Relaxed structures: P4/nmm PbClF(001) on I4/mmm Ca4Sb2O(001)

5 cells of PbClF(001) on 4 of Ca4Sb2O(001), with [2-10] along [010]; the film is strained by +2.4% and +2.4% in the plane and −2.9% along its normal. The learned potential PET-MAD placed the film on the substrate, for up to three pairs of terminations. DFT then relaxed up to 6 Å on each side of the interface, with the rest of the substrate held and the rest of the film rigid, and the same atoms of each slab alone.

The interface (48 Ca, 30 Cl, 30 F, 12 O, 30 Pb and 24 Sb atoms), relaxed in r2SCAN+rVV10:
174
Lattice="9.358 0 0 0 9.358 0 0 0 57.6" pbc="T T F"
Ca 0 0 6.967
Ca 4.679 0 6.967
Ca 0 4.679 6.967
Ca 4.679 4.679 6.967
Sb 2.336 2.341 7.203
Sb 7.015 2.341 7.203
Sb 2.336 7.02 7.203
Sb 7.015 7.02 7.203
O 0 4.677 9.436
O 4.679 4.677 9.436
O 0 9.356 9.436
O 4.679 9.356 9.436
Ca 0.001 2.338 9.494
Ca 4.68 2.338 9.494
Ca 2.338 4.676 9.493
Ca 7.017 4.676 9.493
Ca 0.001 7.017 9.494
Ca 4.68 7.017 9.494
Ca 2.338 9.355 9.493
Ca 7.017 9.355 9.493
Sb 2.339 2.339 11.76
Sb 7.019 2.339 11.76
Sb 2.339 7.019 11.76
Sb 7.019 7.019 11.76
Ca 0 0 12.183
Ca 4.679 0 12.183
Ca 0 4.679 12.183
Ca 4.679 4.679 12.183
Ca 2.339 2.339 14.937
Ca 7.019 2.339 14.937
Ca 2.339 7.019 14.937
Ca 7.019 7.019 14.937
Sb 0 0 15.359
Sb 4.679 0 15.359
Sb 0 4.679 15.359
Sb 4.679 4.679 15.359
Ca 2.339 0 17.623
Ca 7.019 0 17.623
Ca 0 2.339 17.623
O 2.339 2.339 17.623
Ca 4.679 2.339 17.623
O 7.019 2.339 17.623
Ca 2.339 4.679 17.623
Ca 7.019 4.679 17.623
Ca 0 7.019 17.623
O 2.339 7.019 17.623
Ca 4.679 7.019 17.623
O 7.019 7.019 17.623
Sb 0 0 19.887
Sb 4.679 0 19.887
Sb 0 4.679 19.887
Sb 4.679 4.679 19.887
Ca 2.339 2.339 20.309
Ca 7.019 2.339 20.309
Ca 2.339 7.019 20.309
Ca 7.019 7.019 20.309
Ca 0 0 23.063
Ca 4.679 0 23.063
Ca 0 4.679 23.063
Ca 4.679 4.679 23.063
Sb 2.339 2.339 23.485
Sb 7.019 2.339 23.485
Sb 2.339 7.019 23.485
Sb 7.019 7.019 23.485
Ca 2.335 0.027 25.777
Ca 7.014 0.004 25.761
Ca 4.683 2.344 25.761
Ca 9.354 2.335 25.76
O 0.012 4.683 25.81
Ca 2.343 4.652 25.777
O 4.675 4.691 25.812
Ca 7.023 4.675 25.76
Ca 4.706 7.022 25.777
Ca 9.331 7.015 25.777
O 0.004 9.346 25.81
O 4.667 9.354 25.813
Sb 2.339 2.339 28.034
Sb 7.019 2.339 27.975
Sb 7.019 7.018 28.034
Sb 2.339 7.018 28.084
Ca 9.272 0.007 28.396
Ca 4.686 0.086 28.394
Ca 9.351 4.593 28.395
Ca 4.765 4.672 28.394
Cl 3.704 0.28 31.049
Cl 0.975 4.396 31.049
Cl 4.961 5.65 31.05
Cl 9.076 8.38 31.05
Pb 2.341 7.016 31.11
Cl 7.018 2.334 31.645
Pb 0.423 1.411 32.536
Pb 4.257 3.259 32.536
Pb 7.944 5.096 32.536
Pb 6.094 8.93 32.536
F 2.34 2.334 33.831
F 3.321 5.027 33.846
F 0.354 6.033 33.844
F 7.022 7.014 33.831
F 4.326 7.992 33.844
F 1.362 9.002 33.844
F 8.024 0.441 33.888
F 5.127 1.33 33.889
F 8.915 3.341 33.889
F 6.015 4.228 33.887
Pb 3.23 0.38 35.257
Pb 1.454 4.29 35.257
Pb 5.065 6.125 35.256
Pb 8.976 7.902 35.257
Pb 7.02 2.336 35.417
Cl 0.47 1.399 36.294
Cl 4.213 3.271 36.294
Cl 7.956 5.142 36.294
Cl 2.342 7.014 36.294
Cl 6.085 8.886 36.294
Cl 3.28 0.464 38.399
Cl 7.023 2.335 38.399
Cl 1.408 4.207 38.399
Cl 5.151 6.078 38.399
Cl 8.894 7.95 38.399
Pb 0.47 1.399 39.405
Pb 4.213 3.271 39.405
Pb 7.957 5.142 39.405
Pb 2.342 7.014 39.405
Pb 6.085 8.886 39.405
F 7.957 0.463 40.839
F 5.147 1.398 40.839
F 2.342 2.335 40.839
F 8.89 3.27 40.839
F 6.085 4.206 40.839
F 3.275 5.141 40.839
F 0.47 6.078 40.839
F 7.018 7.013 40.839
F 4.213 7.949 40.839
F 1.403 8.885 40.839
Pb 3.277 0.467 42.268
Pb 7.021 2.339 42.268
Pb 1.406 4.21 42.268
Pb 5.149 6.082 42.268
Pb 8.892 7.954 42.268
Cl 0.47 1.399 43.277
Cl 4.213 3.271 43.277
Cl 7.956 5.142 43.277
Cl 2.342 7.014 43.277
Cl 6.085 8.886 43.277
Cl 3.28 0.464 45.382
Cl 7.023 2.335 45.382
Cl 1.408 4.207 45.382
Cl 5.151 6.078 45.382
Cl 8.894 7.95 45.382
Pb 0.468 1.403 46.41
Pb 4.211 3.275 46.41
Pb 7.955 5.146 46.41
Pb 2.34 7.018 46.41
Pb 6.083 8.889 46.41
F 7.959 0.467 47.844
F 5.151 1.404 47.842
F 2.344 2.338 47.844
F 8.894 3.275 47.842
F 6.087 4.21 47.844
F 3.279 5.147 47.842
F 0.473 6.082 47.844
F 7.022 7.019 47.842
F 4.216 7.953 47.844
F 1.408 8.89 47.842
Pb 3.265 0.472 49.286
Pb 7.008 2.343 49.286
Pb 1.393 4.215 49.286
Pb 5.136 6.087 49.286
Pb 8.88 7.958 49.286
Cl 0.484 1.398 50.319
Cl 4.228 3.27 50.319
Cl 7.971 5.141 50.319
Cl 2.356 7.013 50.319
Cl 6.099 8.884 50.319

The strained slab of P4/nmm PbClF(001) alone (30 Cl, 30 F and 30 Pb atoms), relaxed in r2SCAN+rVV10:
90
Lattice="9.358 0 0 0 9.358 0 0 0 32" pbc="T T F"
Cl 3.333 0.439 6.553
Cl 7.079 2.303 6.552
Cl 1.472 4.176 6.551
Cl 5.202 6.045 6.573
Cl 8.951 7.927 6.553
Pb 0.359 1.441 7.591
Pb 4.108 3.309 7.594
Pb 7.849 5.182 7.586
Pb 2.227 7.058 7.591
Pb 5.979 8.916 7.586
F 7.96 0.473 9.024
F 5.15 1.375 9.032
F 2.349 2.338 9.025
F 8.89 3.258 9.022
F 6.092 4.211 9.024
F 3.271 5.125 9.032
F 0.473 6.085 9.027
F 7.027 6.992 9.024
F 4.216 7.959 9.023
F 1.395 8.87 9.02
Pb 3.243 0.465 10.456
Pb 7.001 2.344 10.457
Pb 1.373 4.21 10.457
Pb 5.127 6.087 10.451
Pb 8.864 7.958 10.454
Cl 0.472 1.391 11.469
Cl 4.216 3.263 11.469
Cl 7.959 5.134 11.469
Cl 2.344 7.006 11.469
Cl 6.087 8.877 11.469
Cl 3.282 0.456 13.574
Cl 7.025 2.327 13.574
Cl 1.41 4.199 13.574
Cl 5.154 6.07 13.574
Cl 8.897 7.942 13.574
Pb 0.473 1.391 14.58
Pb 4.216 3.263 14.58
Pb 7.959 5.134 14.58
Pb 2.344 7.006 14.58
Pb 6.087 8.878 14.58
F 7.959 0.455 16.014
F 5.149 1.39 16.014
F 2.344 2.327 16.014
F 8.892 3.262 16.014
F 6.087 4.198 16.014
F 3.278 5.133 16.014
F 0.473 6.07 16.014
F 7.021 7.005 16.014
F 4.216 7.941 16.014
F 1.406 8.877 16.014
Pb 3.28 0.459 17.444
Pb 7.023 2.331 17.444
Pb 1.408 4.202 17.444
Pb 5.151 6.074 17.444
Pb 8.895 7.946 17.444
Cl 0.472 1.391 18.452
Cl 4.216 3.263 18.452
Cl 7.959 5.134 18.452
Cl 2.344 7.006 18.452
Cl 6.087 8.877 18.452
Cl 3.282 0.456 20.557
Cl 7.025 2.327 20.557
Cl 1.41 4.199 20.557
Cl 5.154 6.07 20.557
Cl 8.897 7.942 20.557
Pb 0.471 1.395 21.585
Pb 4.214 3.266 21.585
Pb 7.957 5.138 21.585
Pb 2.342 7.01 21.585
Pb 6.085 8.881 21.585
F 7.962 0.459 23.019
F 5.153 1.396 23.017
F 2.347 2.33 23.019
F 8.896 3.267 23.017
F 6.09 4.202 23.019
F 3.282 5.139 23.017
F 0.475 6.073 23.019
F 7.025 7.011 23.017
F 4.218 7.945 23.019
F 1.41 8.882 23.017
Pb 3.267 0.464 24.461
Pb 7.011 2.335 24.461
Pb 1.396 4.207 24.461
Pb 5.139 6.078 24.461
Pb 8.882 7.95 24.461
Cl 0.487 1.39 25.494
Cl 4.23 3.262 25.494
Cl 7.973 5.133 25.494
Cl 2.358 7.005 25.494
Cl 6.102 8.876 25.494
